Relaxed structures: amorphous SiO2/HfO2 with an oxide layer of 50% Pr and 50% Ta

Each slab has the added oxide between SiO2 below and HfO2 above. Learned potentials melted, quenched and relaxed it. DFT then relaxed only its middle, for up to 12 steps.

A slab (Hf24O112Pr4Si24Ta4), relaxed in r2SCAN:
168
Lattice="10.5 0 0 0 10.5 0 0 0 30" pbc="T T F"
O 3.003 5.303 5.407
O 2.218 7.992 5.441
O 0.328 6.162 5.64
O 0.389 10.054 5.677
Si 1.937 6.441 5.945
O 3.007 0.001 5.97
O 3.948 2.685 5.961
O 8.006 0.011 6.098
O 5.602 4.932 6.187
O 9.13 8.247 6.166
Si 1.809 9.397 6.202
Si 4.059 4.326 6.253
O 8.254 5.712 6.405
Si 9.542 6.713 6.518
Si 9.46 9.825 6.461
Si 3.913 1.186 6.679
O 5.473 0.71 6.835
Si 6.841 5.403 7.184
Si 6.946 0.243 7.342
O 2.064 6.485 7.57
O 3.537 4.511 7.734
O 1.465 8.93 7.765
O 6.519 6.773 8.008
O 10.076 6.903 8.045
O 9.767 10.467 7.951
O 3.166 1.264 8.125
O 7.048 4.171 8.24
O 6.835 9.361 8.211
O 7.665 1.368 8.293
Si 1.074 7.456 8.406
Si 9.141 1.09 8.967
Si 6.793 7.977 9.067
O 10.055 2.446 9.203
Si 3.427 4.238 9.289
O 2.137 3.269 9.412
Si 3.541 0.499 9.544
O 3.398 9.359 9.576
O 5.1 0.907 9.774
O 4.904 3.799 9.819
Si 6.534 3.942 9.811
Si 0.643 3.313 10.014
O 0.102 4.826 9.997
O 0.996 7.381 10.014
O 5.466 7.844 9.988
O 8.064 8.24 10.025
O 3.048 5.534 10.145
O 9.192 0.572 10.505
O 6.996 2.543 10.543
O 7.058 5.193 10.749
Si 4.183 8.474 10.73
O 2.642 1.062 10.753
Si 0.258 6.186 10.857
Si 6.139 1.203 10.973
O 6.923 10.292 11.334
O 9.32 6.507 11.434
Si 7.766 8.878 11.518
O 0.841 2.815 11.579
Si 2.903 5.861 11.732
O 3.49 7.373 11.711
O 4.592 9.596 11.769
Si 7.824 6.093 11.903
Si 1.746 1.478 12.022
Si 9.545 0.403 12.101
O 1.278 5.905 12.1
O 7.1 7.547 12.215
O 0.646 0.326 12.276
O 5.408 1.533 12.39
O 9.024 9.383 12.394
O 3.405 4.702 12.694
O 8.894 1.558 13.068
O 8.023 5.304 13.272
O 2.538 1.846 13.362
Ta 5.109 10.284 13.46
Pr 4.712 3.211 13.991
Pr 1.274 4.059 14.216
O 3.739 9.287 14.191
O 6.573 9.588 14.264
Si 8.469 2.212 14.545
O 7.111 3.116 14.473
O 5.513 5.315 14.505
O 4.987 1.012 15.039
O 2.138 6.05 15.007
Ta 7.294 5.237 15.076
O 0.322 0.476 15.245
O 9.579 3.229 15.194
Pr 4.303 7.252 15.533
O 8.241 0.974 15.585
O 2.981 3.205 15.632
Pr 2.585 0.185 15.706
O 6.863 7.004 15.707
O 9.173 5.954 15.755
O 2.301 8.383 16.214
Ta 6.36 10.478 16.239
Hf 1.043 6.924 16.435
O 0.864 4.5 16.641
O 10.087 8.435 16.555
Ta 9.8 10.376 16.636
O 5.068 9.284 16.66
O 7.892 9.434 16.8
O 7.388 4.451 16.941
O 4.518 5.129 17.069
Hf 8.281 7.436 17.129
Hf 9.438 4.308 17.188
Hf 2.709 4.191 17.367
O 1.198 10.364 17.613
O 6.239 1.196 17.662
O 2.239 6.314 17.93
O 9.492 1.022 18.112
O 9.797 6.184 18.091
O 6.599 6.723 18.289
O 2.681 2.41 18.412
Hf 5.539 5.019 18.705
O 9.694 3.597 19.041
O 8.545 8.268 19.119
O 3.458 8.656 19.279
Hf 1.977 9.93 19.332
O 3.465 4.683 19.405
O 5.5 3.133 19.505
Hf 6.281 1.029 19.629
O 6.218 9.594 19.611
Hf 2.839 6.854 19.791
O 0.879 8.44 19.791
Hf 9.845 1.867 19.871
Hf 9.899 7.006 19.965
Hf 6.698 7.765 20.003
Hf 3.54 2.77 20.109
O 4.927 6.419 20.259
O 1.14 0.988 20.432
O 4.406 0.955 20.441
O 8.121 1.102 20.474
O 1.13 5.975 20.523
O 8.11 6.215 20.557
O 2.893 2.185 22.128
O 6.39 2.186 22.124
O 9.891 2.187 22.125
O 2.893 7.433 22.111
O 6.397 7.436 22.11
O 9.9 7.433 22.108
O 2.897 4.903 22.311
O 6.395 4.907 22.303
O 9.895 4.906 22.308
O 2.895 10.158 22.315
O 6.394 10.16 22.319
O 9.896 10.16 22.312
Hf 1.145 0.774 22.607
Hf 4.644 0.775 22.611
Hf 8.146 0.775 22.608
Hf 1.147 6.021 22.591
Hf 4.645 6.022 22.59
Hf 8.146 6.024 22.589
Hf 2.896 3.438 23.709
Hf 6.394 3.442 23.704
Hf 9.893 3.439 23.707
Hf 2.895 8.682 23.699
Hf 6.396 8.684 23.7
Hf 9.897 8.682 23.696
O 1.141 2.14 24.081
O 4.646 2.143 24.084
O 8.143 2.145 24.08
O 1.145 4.583 24.125
O 4.646 4.588 24.125
O 8.142 4.589 24.123
O 1.145 7.385 24.067
O 4.649 7.39 24.062
O 8.148 7.391 24.062
O 1.145 9.827 24.128
O 4.642 9.831 24.134
O 8.148 9.831 24.129

A slab (Hf24O112Pr4Si24Ta4), relaxed in r2SCAN:
168
Lattice="10.5 0 0 0 10.5 0 0 0 30" pbc="T T F"
O 2.867 2.865 5.536
O 5.545 3.432 5.503
O 0.218 3.483 5.498
O 0.972 0.906 5.634
O 7.656 1.917 5.572
O 0.403 8.743 5.691
O 8.999 10.304 5.691
O 10.279 6.094 5.809
O 8.203 4.44 5.907
Si 1.363 2.436 6.025
Si 7.058 3.302 6.12
O 2.228 7.192 6.221
Si 0.024 10.211 6.213
Si 9.795 4.607 6.258
Si 7.805 0.562 6.436
Si 4.264 2.882 6.382
Si 0.621 7.326 6.432
O 6.435 10.212 6.432
O 4.045 9.175 6.681
O 4.459 1.349 6.911
Si 3.308 7.849 7.23
Si 5.028 10.358 7.214
O 4.31 6.599 7.52
O 1.403 2.57 7.646
O 4.238 3.925 7.64
O 6.815 3.069 7.69
O 10.083 4.404 7.87
O 0.079 10.281 7.85
O 8.265 0.832 7.981
O 0.199 7.421 8.016
O 2.075 5.135 8.051
Si 3.682 5.298 8.273
Si 1.043 3.939 8.446
O 2.537 8.238 8.618
O 5.268 10.115 8.794
Si 9.358 0.05 8.902
Si 6.906 3.444 9.209
O 8.684 9.081 9.22
Si 1.116 7.873 9.273
O 6.665 5.034 9.475
O 8.364 3.096 9.835
O 3.92 5.644 9.848
O 5.77 2.551 9.934
O 1.058 3.61 10.055
O 1.195 6.572 10.24
O 9.824 0.641 10.325
O 0.782 9.078 10.28
Si 5.252 9.607 10.337
O 4.288 8.315 10.599
Si 8.135 8.502 10.625
O 8.123 6.889 10.686
O 6.674 9.074 10.829
Si 7.05 5.701 10.907
Si 4.26 6.733 11.012
O 5.02 0.422 11.277
Si 10.412 9.955 11.349
Si 5.807 1.841 11.386
Si 8.384 3.085 11.464
O 5.709 6.3 11.607
Si 0.913 3.462 11.693
O 7.723 4.559 11.844
Si 1.442 6.464 11.818
O 9.108 9.044 11.806
O 7.389 1.843 11.86
O 9.869 3.005 12.055
O 3.07 6.585 12.146
O 5.062 2.826 12.41
O 1.075 4.976 12.357
O 1.931 2.628 12.58
O 0.628 10.483 12.622
O 0.568 7.453 12.683
Si 5.501 3.316 13.89
Hf 9.687 7.425 14.138
O 7.582 7.838 14.123
Pr 1.806 0.966 14.187
O 4.822 4.764 14.191
O 7.054 3.465 14.275
O 2.832 9.355 14.444
O 7.469 0.325 14.597
Pr 2.624 5.354 14.742
O 4.853 2.147 14.845
O 8.978 5.74 15.063
O 0.763 6.778 15.299
Pr 6.683 5.748 15.392
O 9.528 8.878 15.444
Ta 7.37 9.205 15.458
O 5.445 9.259 15.712
O 0.069 1.002 15.825
Pr 8.225 2.074 15.828
O 3.623 7.045 16.032
Ta 3.572 8.944 16.038
O 3.267 0.566 16.406
O 3.334 3.648 16.381
O 0.811 4.13 16.393
Ta 4.383 1.979 16.675
Hf 10.271 5.74 16.69
O 7.246 7.62 16.82
O 6.99 4.005 16.955
Hf 10.479 9.912 17.023
O 1.741 8.834 17.107
O 8.212 10.324 17.071
O 6.026 1.383 17.407
Hf 2.132 4.11 18.037
O 1.215 5.998 18.098
O 8.844 5.63 18.172
O 9.623 8.386 18.263
O 3.993 8.947 18.27
O 8.501 2.245 18.455
O 3.581 2.409 18.502
O 3.578 5.57 18.592
Hf 2.521 7.482 18.619
Hf 7.867 7.416 18.719
Hf 7.401 0.48 18.797
Hf 7.572 4.17 18.846
O 0.107 0.27 18.922
O 0.918 3.114 19.216
O 6.647 9.067 19.253
O 6.534 5.973 19.361
O 5.821 3.552 19.806
O 5.816 0.83 20.01
Hf 9.92 2.163 19.999
O 1.385 8.179 20.012
Hf 4.794 9.375 20.024
Hf 4.778 5.482 20.14
Hf 10.171 9.082 20.121
Ta 4.433 2.192 20.182
O 3.959 7.441 20.421
O 8.678 0.399 20.51
O 8.721 3.718 20.522
O 3.473 0.477 20.568
O 3.475 3.88 20.647
O 8.724 7.693 20.572
O 4.711 2.192 22.221
O 9.962 2.193 22.223
O 4.714 5.694 22.223
O 9.964 5.694 22.224
O 4.713 9.192 22.223
O 9.963 9.192 22.222
O 2.184 2.191 22.417
O 7.435 2.19 22.416
O 2.184 5.689 22.418
O 7.436 5.689 22.418
O 2.185 9.188 22.418
O 7.435 9.19 22.418
Hf 3.298 0.44 22.705
Hf 8.549 0.44 22.705
Hf 3.299 3.939 22.706
Hf 8.55 3.939 22.706
Hf 3.3 7.439 22.707
Hf 8.549 7.441 22.706
Hf 0.713 2.188 23.806
Hf 5.962 2.188 23.806
Hf 0.713 5.688 23.808
Hf 5.963 5.688 23.808
Hf 0.713 9.187 23.808
Hf 5.963 9.188 23.806
O 1.858 0.438 24.228
O 4.666 0.443 24.179
O 7.108 0.438 24.229
O 9.917 0.442 24.179
O 1.859 3.938 24.232
O 4.667 3.942 24.178
O 7.109 3.938 24.23
O 9.917 3.942 24.18
O 1.858 7.436 24.231
O 4.666 7.442 24.181
O 7.108 7.438 24.23
O 9.916 7.444 24.182

A slab (Hf24O112Pr4Si24Ta4), relaxed in r2SCAN:
168
Lattice="10.5 0 0 0 10.5 0 0 0 29" pbc="T T F"
O 1.528 5.65 5.061
O 10.086 7.745 5.16
O 7.409 8.107 5.249
O 4.692 8.739 5.202
O 2.846 0.21 5.31
O 0.362 1.265 5.336
O 2.357 2.89 5.263
O 3.949 4.829 5.686
Si 0.961 7.053 5.743
O 2.122 8.178 5.681
O 8.904 10.155 5.73
Si 1.901 1.433 5.824
Si 2.369 4.428 5.816
Si 8.849 8.543 5.882
Si 3.306 9.261 5.908
O 8.444 2.309 5.962
O 6.804 4.389 5.975
Si 5.981 8.136 6.012
Si 9.491 1.085 6.182
Si 5.364 5.053 6.456
O 5.612 6.641 6.496
Si 8.04 3.655 6.785
O 9.398 4.539 7.037
O 1.598 4.3 7.272
O 0.579 6.617 7.26
O 6.166 9.104 7.32
O 1.927 1.31 7.457
O 8.875 8.168 7.456
O 3.611 9.394 7.508
O 9.86 1.13 7.769
Si 0.256 5.11 7.775
O 5.057 4.369 7.887
O 7.438 3.297 8.262
Si 4.966 9.235 8.399
Si 0.757 1.27 8.574
Si 6.089 3.819 8.973
Si 9.161 7.967 9.052
O 4.76 7.898 9.323
O 0.379 5.117 9.377
O 5.19 10.458 9.443
O 0.458 2.592 9.484
O 8.568 6.518 9.47
O 0.2 8.023 9.571
O 1.063 0.14 9.651
O 5.33 2.732 9.861
O 6.542 5.051 9.886
O 8.3 9.046 9.92
Si 10.494 3.874 10.343
Si 7.983 5.432 10.491
O 8.912 4.108 10.619
O 2.57 7.343 10.764
Si 4.166 7.67 10.834
Si 1.004 7.767 10.991
Si 5.308 10.45 11.07
Si 0.669 0.139 11.235
O 9.55 0.299 11.446
Si 4.724 2.822 11.357
O 3.178 3.265 11.382
Si 8.283 9.77 11.371
O 6.874 0.075 11.513
O 4.903 6.441 11.564
O 4.574 9.089 11.604
O 1.154 9.207 11.743
O 4.699 1.255 11.829
O 0.685 3.799 11.799
O 0.052 6.85 11.925
O 1.448 1.303 11.999
O 7.54 5.909 11.996
O 5.614 3.891 12.192
Si 1.909 2.83 12.297
Si 5.924 5.511 12.432
O 8.233 8.821 12.681
Hf 9.338 7.27 13.54
O 2.149 3.008 13.857
O 5.89 5.764 13.96
O 10.473 8.733 14.184
Pr 7.102 10.249 14.762
O 10.39 6.049 14.914
O 3.343 6.911 14.939
O 5.726 1.749 14.999
O 0.881 0.946 15.123
O 8.354 1.772 15.106
O 7.996 7.268 15.097
Pr 0.059 3.193 15.289
O 8.374 4.36 15.413
Pr 3.578 2.493 15.731
Ta 7.046 3.01 15.713
Ta 0.232 9.844 15.671
Hf 1.744 6.558 15.818
Pr 5.413 6.84 15.833
O 5.413 4.135 16.125
O 2.025 4.456 16.053
O 8.889 9.838 16.137
O 1.667 8.775 16.324
O 5.64 9.331 16.253
Hf 8.892 6.085 16.502
O 0.658 2.594 17.453
O 9.876 7.649 17.451
O 3.429 0.765 17.625
O 7.05 2.869 17.579
O 10.343 5.156 17.7
O 7.173 5.612 17.654
O 4.466 5.881 17.831
O 2.025 6.451 17.759
O 0.252 10.404 17.82
O 7.208 8.206 17.93
O 3.725 3.412 17.998
O 3.86 8.552 17.955
O 7.194 0.206 18.064
Hf 1.698 4.285 18.104
Ta 5.548 4.301 18.202
Hf 8.882 9.419 18.244
Hf 2.183 9.646 18.173
Ta 5.641 9.371 18.251
Hf 0.22 1.648 19.284
Hf 0.13 6.741 19.285
Hf 3.508 6.966 19.31
Hf 7.409 1.734 19.411
Hf 3.652 1.79 19.407
O 9.067 2.73 19.388
O 5.554 2.776 19.523
Hf 7.339 6.774 19.462
O 1.785 8.171 19.519
O 1.871 2.843 19.647
O 5.488 7.944 19.619
O 5.231 0.162 19.701
O 9.036 8.082 19.747
O 2.04 0.337 19.822
O 9.032 0.26 19.821
O 5.747 5.323 19.852
O 1.948 5.485 19.869
O 8.969 5.59 19.878
O 0.228 1.391 21.491
O 3.729 1.389 21.493
O 7.231 1.392 21.492
O 0.231 6.639 21.49
O 3.729 6.639 21.488
O 7.229 6.641 21.49
O 0.233 4.113 21.686
O 3.731 4.113 21.687
O 7.231 4.114 21.686
O 0.235 9.364 21.688
O 3.732 9.363 21.688
O 7.231 9.365 21.687
Hf 1.982 5.228 21.974
Hf 5.481 5.228 21.974
Hf 8.982 5.228 21.973
Hf 1.984 10.478 21.978
Hf 5.482 10.478 21.977
Hf 8.983 10.478 21.975
Hf 0.232 2.641 23.075
Hf 3.732 2.642 23.077
Hf 7.232 2.642 23.075
Hf 0.233 7.891 23.074
Hf 3.731 7.89 23.075
Hf 7.23 7.892 23.074
O 1.98 1.35 23.447
O 5.481 1.349 23.447
O 8.982 1.346 23.447
O 1.984 6.599 23.444
O 5.48 6.598 23.445
O 8.98 6.596 23.445
O 1.982 3.791 23.504
O 5.482 3.79 23.501
O 8.982 3.787 23.498
O 1.982 9.04 23.506
O 5.481 9.039 23.503
O 8.982 9.036 23.498

A slab (Hf24O112Pr4Si24Ta4), relaxed in r2SCAN:
168
Lattice="10.5 0 0 0 10.5 0 0 0 30" pbc="T T F"
O 2.196 9.582 5.373
O 3.457 1.497 5.513
O 4.907 9.695 5.532
O 2.229 6.995 5.658
O 3.56 4.339 5.756
O 10.252 8.343 5.889
Si 3.481 10.419 5.944
Si 1.383 8.343 6.092
O 7.583 8.795 6.144
Si 3.714 2.834 6.442
Si 2.72 5.62 6.422
Si 6.082 9.27 6.608
O 9.355 0.16 6.729
O 10.402 2.577 6.653
O 1.267 4.969 6.743
Si 9.071 9.065 6.8
O 5.261 2.635 6.963
O 6.335 0.138 7.424
Si 0.986 3.529 7.417
Si 9.438 1.567 7.509
O 2.467 2.821 7.539
O 5.471 8.047 7.472
O 3.37 10.364 7.584
O 7.912 2.169 7.662
O 3.667 6.087 7.669
O 1.453 8.596 7.698
Si 6.341 1.71 7.779
O 9.073 8.654 8.388
Si 4.519 7.212 8.481
Si 2.511 9.425 8.602
O 0.241 3.894 8.79
O 10.253 1.353 8.903
O 9.43 6.233 9.129
O 3.45 8.221 9.192
O 6.064 1.628 9.41
O 5.287 6.381 9.607
Si 8.943 7.672 9.625
O 1.778 10.341 9.714
Si 10.433 5.123 9.795
Si 0.663 0.958 10.158
O 7.429 7.645 10.195
O 1.273 5.859 10.399
O 7.195 5.03 10.746
Si 6.474 6.447 10.692
Si 6.84 1.503 10.836
O 1.287 2.311 10.762
O 8.017 2.596 10.845
O 9.904 8.106 10.841
O 9.722 4.522 11.108
O 7.626 0.115 11.292
O 10.232 0.366 11.325
Si 8.228 4.056 11.541
O 5.73 1.764 12.009
O 4.692 4.269 12.034
Si 1.67 5.891 11.983
Si 8.972 0.08 12.248
O 5.767 6.71 12.162
Si 1.64 2.739 12.299
O 3.167 6.442 12.302
O 3.155 2.144 12.38
Si 9.763 7.682 12.402
O 1.687 4.371 12.515
Si 4.601 2.759 12.616
Si 4.559 5.735 12.717
O 8.514 6.822 12.815
O 0.664 6.914 12.813
O 8.078 3.942 13.104
O 9.494 9.193 13.072
O 0.671 2.186 13.404
O 8.623 0.881 13.631
O 4.807 2.76 14.222
O 4.896 5.619 14.3
O 6.982 9.293 14.412
Pr 7.074 6.947 14.546
Pr 9.479 2.973 14.644
Ta 8.689 9.899 15.14
Pr 5.773 0.772 15.171
O 3.935 9.817 15.341
O 8.764 5.335 15.452
O 6.993 3.343 15.652
O 8.991 8.133 15.738
O 10.456 0.143 15.783
Hf 5.045 4.091 15.769
O 0.68 4.386 16.045
O 7.77 0.438 16.311
Pr 0.111 6.608 16.401
O 3.279 4.375 16.601
O 6.187 5.497 16.753
Ta 3.471 8.906 16.846
O 1.522 1.99 16.907
Ta 7.868 4.528 16.914
O 2.363 7.406 16.913
O 5.112 2.233 17.032
Si 0.813 0.547 17.086
O 9.022 2.974 17.186
O 5.239 8.22 17.173
Ta 1.717 3.795 17.443
O 2.03 10.058 17.423
O 8.893 6.014 17.92
O 10.333 0.523 18.423
O 1.237 5.515 18.487
O 7.147 3.788 18.798
Hf 5.46 2.432 18.945
Hf 9.107 2.119 19.04
O 0.379 3.236 19.001
O 3.611 3.407 18.997
O 0.181 8.169 19.007
O 3.608 8.872 18.961
O 7.324 8.858 18.959
O 7.23 1.254 19.131
Hf 5.485 7.751 19.104
Hf 2.111 7.26 19.31
Hf 8.762 7.399 19.391
O 4.036 6.336 19.463
O 6.848 6.446 19.802
O 5.029 0.842 20.138
O 1.846 0.612 20.403
Hf 0.238 9.952 20.35
Hf 7.263 10.207 20.446
Hf 0.386 4.611 20.468
Hf 3.573 4.625 20.536
O 9.127 0.655 20.619
Hf 7.423 4.718 20.566
O 9.213 5.877 20.626
Hf 3.51 10.154 20.58
O 1.904 5.971 20.823
O 8.988 3.357 20.851
O 5.516 3.731 20.887
O 1.962 8.607 20.944
O 5.478 8.813 20.9
O 8.927 8.703 20.99
O 1.983 3.471 21.091
O 0.228 4.608 22.63
O 3.727 4.607 22.631
O 7.229 4.609 22.63
O 0.228 9.857 22.612
O 3.724 9.855 22.611
O 7.227 9.856 22.614
O 0.229 2.085 22.821
O 3.732 2.083 22.82
O 7.231 2.085 22.822
O 0.228 7.33 22.813
O 3.729 7.331 22.815
O 7.229 7.33 22.814
Hf 1.981 3.199 23.116
Hf 5.48 3.199 23.117
Hf 8.98 3.201 23.116
Hf 1.979 8.448 23.096
Hf 5.479 8.447 23.096
Hf 8.979 8.446 23.097
Hf 0.23 0.61 24.2
Hf 3.73 0.609 24.199
Hf 7.231 0.61 24.201
Hf 0.229 5.866 24.209
Hf 3.728 5.867 24.21
Hf 7.228 5.867 24.211
O 1.98 1.76 24.636
O 5.482 1.759 24.639
O 8.98 1.759 24.638
O 1.977 4.575 24.585
O 5.479 4.575 24.585
O 8.977 4.575 24.585
O 1.978 7.016 24.63
O 5.479 7.017 24.632
O 8.978 7.016 24.631
O 1.98 9.822 24.565
O 5.478 9.821 24.563
O 8.982 9.82 24.564

A slab (Hf24O112Pr4Si24Ta4), relaxed in r2SCAN:
168
Lattice="10.5 0 0 0 10.5 0 0 0 30" pbc="T T F"
O 2.8 1.732 5.494
O 3.78 4.45 5.588
O 2.109 9.531 5.727
O 5.702 6.305 5.842
O 2.849 6.98 5.919
Si 4.111 5.93 6.238
Si 3.501 2.99 6.277
O 8.087 7.658 6.313
Si 2.239 0.499 6.425
O 0.204 7.961 6.625
Si 1.842 8.138 6.568
O 8.111 5.045 6.715
Si 7.133 6.383 6.715
O 4.866 2.257 6.767
O 9.102 10.183 6.83
O 0.777 1.049 6.852
O 8.94 2.442 7.14
Si 9.228 8.556 7.082
Si 9.775 1.052 7.439
O 2.535 3.349 7.541
O 3.264 0.193 7.706
Si 8.142 3.76 7.74
O 4.159 5.885 7.862
O 6.579 3.515 8.018
O 2.259 8.384 8.137
Si 5.511 2.351 8.241
O 6.653 6.576 8.257
O 4.837 8.443 8.271
Si 3.508 9.333 8.6
Si 5.133 6.892 8.705
O 8.918 8.432 8.673
O 6.283 1.079 8.887
O 9.939 0.973 9.059
Si 2.794 3.078 9.11
O 4.367 2.756 9.31
O 8.663 4.085 9.251
O 1.803 1.936 9.585
O 2.467 4.398 10.093
O 3.229 9.684 10.143
O 4.629 6.761 10.184
Si 6.913 0.651 10.342
Si 0.437 1.451 10.266
Si 8.622 8.394 10.255
O 7.927 9.876 10.486
O 7.637 7.122 10.559
Si 8.651 3.316 10.691
O 7.618 2.043 10.855
O 10.115 2.646 11.018
O 5.658 0.186 11.238
O 9.902 8.147 11.207
O 0.988 0.285 11.263
Si 2.298 9.823 11.482
O 8.228 4.548 11.642
Si 2.214 4.988 11.606
O 0.904 5.952 11.737
Si 7.543 6.023 11.764
Si 4.734 6.72 11.769
O 1.81 8.389 11.984
O 5.98 5.761 12.093
O 3.411 5.94 12.288
Si 0.475 7.478 12.282
O 4.944 8.227 12.335
Si 5.002 9.873 12.471
O 2.236 3.651 12.55
O 3.413 10.345 12.583
O 8.178 6.8 12.997
O 0.085 7.546 13.839
O 5.734 10.291 13.824
Si 2.705 3.308 14.066
O 4.343 3.36 14.234
O 9.732 4.857 14.409
O 2.199 1.8 14.5
O 10.403 0.276 14.743
Pr 7.9 0.58 14.833
Ta 8.384 6.104 14.761
O 6.845 5.167 14.873
O 2.113 4.426 15.056
O 7.205 2.621 15.156
O 8.085 8.037 15.446
O 2.473 8.583 15.355
Si 0.893 1.332 15.455
Pr 3.877 10.298 15.529
Ta 5.655 3.55 15.624
Pr 3.441 6.554 15.618
O 0.113 2.629 15.951
O 5.276 8.074 16.05
Pr 0.258 8.651 15.987
Hf 0.276 4.609 16.093
O 6.058 10.457 16.46
O 9.136 5.899 16.615
O 1.697 0.533 16.655
O 5.09 5.096 16.658
O 1.458 6.195 16.712
O 5.038 2.255 16.787
Ta 6.861 8.678 16.78
O 8.639 10.096 16.823
O 7.058 7.209 18.12
O 3.565 7.04 18.234
O 3.614 9.842 18.224
O 0.061 4.447 18.28
Hf 5.341 0.822 18.437
O 7.219 1.748 18.393
O 0.282 9.659 18.429
O 0.085 1.644 18.501
O 3.365 1.724 18.532
O 7.064 4.625 18.512
O 3.429 4.556 18.571
Hf 5.203 5.698 18.65
O 10.497 7.018 18.582
O 6.881 9.7 18.572
Hf 8.832 0.537 18.689
Hf 8.779 5.87 18.682
Ta 1.773 0.652 18.768
Hf 1.818 5.955 18.766
Hf 3.634 8.553 19.826
Hf 7.109 3.188 19.942
O 5.325 2.139 20.01
Hf 0.022 3.212 19.96
Hf 3.509 3.188 20
Hf 0.029 8.422 19.997
O 5.289 7.286 20.062
Hf 6.953 8.404 20.069
O 1.73 2.057 20.239
O 8.829 2.09 20.227
O 8.668 7.317 20.171
O 1.888 7.442 20.167
O 1.908 9.97 20.338
O 1.685 4.635 20.419
O 5.265 4.607 20.4
O 8.878 4.631 20.369
O 5.227 9.885 20.407
O 8.841 9.853 20.351
O 0.042 3.501 22.077
O 3.543 3.5 22.073
O 7.043 3.499 22.075
O 3.543 8.748 22.074
O 7.042 8.749 22.075
O 0.041 8.751 22.073
O 0.043 0.777 22.27
O 3.543 0.776 22.269
O 7.043 0.777 22.271
O 0.044 6.028 22.267
O 3.543 6.027 22.271
O 7.044 6.026 22.271
Hf 1.792 4.914 22.559
Hf 5.293 4.914 22.559
Hf 8.793 4.914 22.558
Hf 1.792 10.164 22.556
Hf 5.293 10.164 22.558
Hf 8.792 10.165 22.558
Hf 0.043 2.25 23.659
Hf 3.543 2.25 23.657
Hf 7.043 2.251 23.659
Hf 0.043 7.499 23.657
Hf 3.543 7.5 23.658
Hf 7.045 7.499 23.658
O 1.796 3.544 24.031
O 5.289 3.545 24.032
O 8.79 3.546 24.033
O 1.791 8.794 24.029
O 5.292 8.794 24.031
O 8.792 8.794 24.031
O 1.792 1.103 24.081
O 5.293 1.104 24.083
O 8.793 1.105 24.083
O 1.792 6.354 24.083
O 5.294 6.354 24.083
O 8.796 6.353 24.083
